Relaxed structures: In0.25Ga0.75As/GaAs0.75Sb0.25 on GaAs(001)

Each layer is strained to the substrate's lattice, and an alloy is one quasirandom cell.

A superlattice of the two layers (As42Ga41In7Sb6), relaxed in r2SCAN:
96
Lattice="7.9917 0 0 0 7.9917 0 0 0 35.1884" pbc="T T T"
Ga 7.94 3.984 0.623
In 7.969 0.002 0.678
Ga 4.045 3.898 0.729
Ga 4.029 0.09 0.776
As 1.969 3.972 1.996
As 2.073 0.023 2.15
As 6.017 3.964 2.197
As 5.935 0.028 2.295
Ga 5.98 5.974 3.639
In 1.98 2.041 3.713
Ga 6.004 2.016 3.719
In 2.01 5.95 3.664
As 4.083 2.013 5.219
As 7.898 2.002 5.248
As 4.105 5.976 5.177
As 7.883 5.987 5.161
Ga 4.046 4.012 6.6
Ga 7.937 4.023 6.615
Ga 4.045 7.973 6.594
Ga 7.942 7.962 6.61
As 2.011 4.084 7.934
As 2.003 7.9 7.953
As 5.975 4 8.066
As 5.989 7.989 8.083
In 2.022 2.008 9.482
Ga 5.978 2.015 9.476
Ga 2.023 5.978 9.462
Ga 5.982 5.98 9.473
As 7.984 5.907 10.843
As 7.884 2.091 10.941
As 4.02 5.991 10.924
As 4.112 1.998 11.022
Ga 4.046 4.021 12.394
Ga 7.932 4.025 12.393
Ga 4.073 7.964 12.385
In 7.918 7.967 12.401
As 1.994 4.009 13.704
As 2.103 7.986 13.75
As 5.984 4.028 13.921
As 5.893 7.969 14.017
In 2.03 2.002 15.33
Ga 5.957 2.023 15.37
In 2.012 5.998 15.359
Ga 5.967 5.976 15.43
As 7.91 1.981 16.819
As 4.073 2.004 16.917
As 4.061 5.994 16.94
As 7.914 6.014 16.892
Ga 0.027 3.966 18.219
Ga 7.945 0.035 18.301
Ga 3.95 3.994 18.309
Ga 4.038 0.007 18.351
As 1.974 0.026 19.687
As 1.959 3.969 19.693
As 6.016 0.034 19.817
Sb 6.019 3.982 19.835
Ga 1.923 5.996 21.063
Ga 1.986 1.992 21.162
Ga 6.107 6.099 21.281
Ga 5.997 1.914 21.372
As 0.066 1.981 22.688
As 3.924 1.976 22.683
As 0.091 6.011 22.675
Sb 3.943 6.005 22.67
Ga 0.095 3.996 24.094
Ga 0.113 7.991 24.11
Ga 3.876 0.082 24.194
Ga 3.895 3.903 24.17
Sb 6.011 0.013 25.648
As 1.972 0.012 25.656
As 1.977 3.982 25.653
Sb 6.008 3.98 25.656
Ga 1.979 1.981 27.078
Ga 1.993 6.008 27.065
Ga 6.011 1.993 27.283
Ga 5.994 5.996 27.26
As 0.066 1.98 28.587
As 3.933 1.971 28.568
As 0.059 6.011 28.588
As 3.933 6.021 28.57
Ga 3.871 3.997 29.924
Ga 0.042 0.015 30.036
Ga 3.959 0 30.047
Ga 0.119 3.982 29.954
As 6.007 0.025 31.426
Sb 5.979 3.983 31.391
As 1.99 0.011 31.514
As 2.009 3.979 31.473
Ga 1.95 5.975 32.881
Ga 6.068 6.074 32.87
Ga 5.972 1.933 32.954
Ga 2.019 2.009 32.952
As 7.979 2.064 34.317
As 7.986 5.922 34.321
As 4.014 1.974 34.423
Sb 4.027 6.011 34.431
